Relaxed surfaces of InAl4As5 (I-4m2)

Miller indices refer to the conventional cell with roughly a = 4.1 Å, c = 28.7 Å. A slab's termination, or an adsorbate's site, needn't be the most stable one. Unless it was free, the lattice is the bulk crystal's, which may come from another functional.

A (1 1 10) slab (24 Al, 30 As and 6 In atoms), relaxed in r2SCAN+rVV10:
60
Lattice="5.7434 0 0 0 20.3164 0 0 0 24.7621" pbc="T T F"
As 1.477 20.2 6.804
As 1.222 4.295 7.07
As 1.404 16.164 7.091
As 1.351 8.212 7.191
As 1.372 12.178 7.189
In 2.55 2.122 7.59
Al 2.572 18.208 7.673
Al 2.502 6.198 7.841
Al 2.558 14.176 7.842
Al 2.537 10.189 7.894
In 0.142 0.042 9.087
Al 0.128 16.169 9.192
As 4.453 18.179 9.186
Al 0.093 4.187 9.256
Al 0.085 8.169 9.298
Al 0.112 12.168 9.299
As 4.411 2.189 9.391
As 4.376 6.17 9.39
As 4.406 10.175 9.435
As 4.427 14.175 9.39
As 1.54 16.148 11.229
As 1.507 4.139 11.311
As 1.506 0.158 11.351
Al 2.964 2.136 11.397
Al 2.94 6.148 11.41
As 1.494 8.149 11.356
Al 2.951 10.149 11.447
As 1.511 12.155 11.36
Al 2.971 14.152 11.406
In 2.987 18.324 11.37
Al 0.079 4.121 13.315
Al 0.099 0.119 13.356
As 4.383 2.115 13.402
As 4.365 6.121 13.406
Al 0.068 8.122 13.352
Al 0.093 12.134 13.366
As 4.377 14.112 13.412
In 0.115 16.262 13.392
As 4.379 10.131 13.451
As 4.412 18.439 13.533
As 1.534 4.095 15.327
As 1.555 0.095 15.372
As 1.504 8.1 15.372
As 1.539 12.081 15.371
Al 2.984 2.102 15.463
Al 2.957 6.101 15.464
Al 2.965 10.083 15.506
As 1.581 16.408 15.576
Al 2.999 18.418 15.57
In 3.013 14.228 15.675
Al 5.43 0.094 16.92
Al 5.408 4.081 16.868
Al 5.373 8.072 16.921
Al 5.444 16.379 17.089
In 5.422 12.149 17.172
As 4.244 2.092 17.573
As 4.222 6.058 17.571
As 4.094 9.975 17.692
As 4.276 18.423 17.671
As 4.348 14.387 17.958

A (100) slab (24 Al, 30 As and 6 In atoms), relaxed in r2SCAN+rVV10:
60
Lattice="4.0612 0 0 0 28.7467 0 0 0 24.4929" pbc="T T F"
As 2.031 12.773 6.827
As 2.031 1.803 6.888
As 2.031 24.331 6.938
As 2.031 7.311 7.021
As 2.031 18.801 7.017
In 0 0.381 7.545
Al 0 11.683 7.618
Al 0 23.212 7.645
Al 0 6.169 7.693
Al 0 17.666 7.698
In 2.031 14.215 9.047
Al 2.031 25.637 9.021
Al 2.031 2.919 9.076
As 0 27.034 9.075
As 0 4.317 9.246
Al 2.031 8.514 9.163
Al 2.031 20.016 9.156
As 0 9.914 9.287
As 0 15.836 9.275
As 0 21.412 9.261
As 2.031 1.527 11.123
As 2.031 24.309 11.137
As 2.031 7.132 11.231
As 2.031 12.691 11.219
As 2.031 18.643 11.226
Al 0 22.894 11.242
In 0 28.632 11.197
Al 0 5.717 11.286
Al 0 11.312 11.326
Al 0 17.23 11.32
Al 2.031 2.857 13.173
Al 2.031 20.091 13.207
Al 2.031 25.685 13.167
As 0 4.27 13.267
Al 2.031 8.521 13.25
In 2.031 14.258 13.296
As 0 21.506 13.262
As 0 27.065 13.273
As 0 9.936 13.356
As 0 15.9 13.37
As 2.031 1.463 15.218
As 2.031 7.039 15.231
As 2.031 18.69 15.247
As 2.031 24.288 15.206
Al 0 5.642 15.337
Al 0 22.887 15.33
As 2.031 12.661 15.418
Al 0 17.292 15.417
In 0 28.588 15.446
Al 0 11.264 15.472
Al 2.031 3.292 16.794
Al 2.031 8.839 16.848
Al 2.031 20.542 16.8
In 2.031 14.754 16.947
Al 2.031 26.056 16.875
As 0 4.428 17.476
As 0 21.684 17.472
As 0 9.958 17.554
As 0 16.176 17.605
As 0 27.147 17.666

A (101) slab (12 Al, 15 As and 3 In atoms), relaxed in r2SCAN+rVV10 with the first 10 atoms held:
30
Lattice="4.0612 0 0 -2.0306 14.5161 0 0 0 25.7574" pbc="T T F"
Al 2.031 2.115 11.191
As 0 3.498 11.387
Al 2.031 7.646 11.973
As 0 9.029 12.168
In 2.031 13.38 12.783
As 2.031 0.472 13.01
Al 0 4.597 13.593
As 2.031 5.98 13.788
Al 0 10.129 14.374
As 2.031 11.488 14.566
As 0 4.329 7.181
Al 2.031 3.133 7.65
As 0 9.72 7.922
Al 2.031 8.496 8.431
As 2.031 1.051 8.894
In 2.031 13.997 9.02
Al 0 5.138 9.537
As 2.031 6.502 9.781
Al 0 10.566 10.236
As 2.031 11.95 10.514
Al 2.031 1.423 15.335
As 0 2.853 15.32
Al 2.031 7.052 16.061
As 0 8.447 16.153
In 2.031 12.916 16.92
Al 0 4.459 17.134
As 2.031 0.011 17.267
As 2.031 5.499 17.96
Al 0 10.087 17.983
As 2.031 11.05 18.852
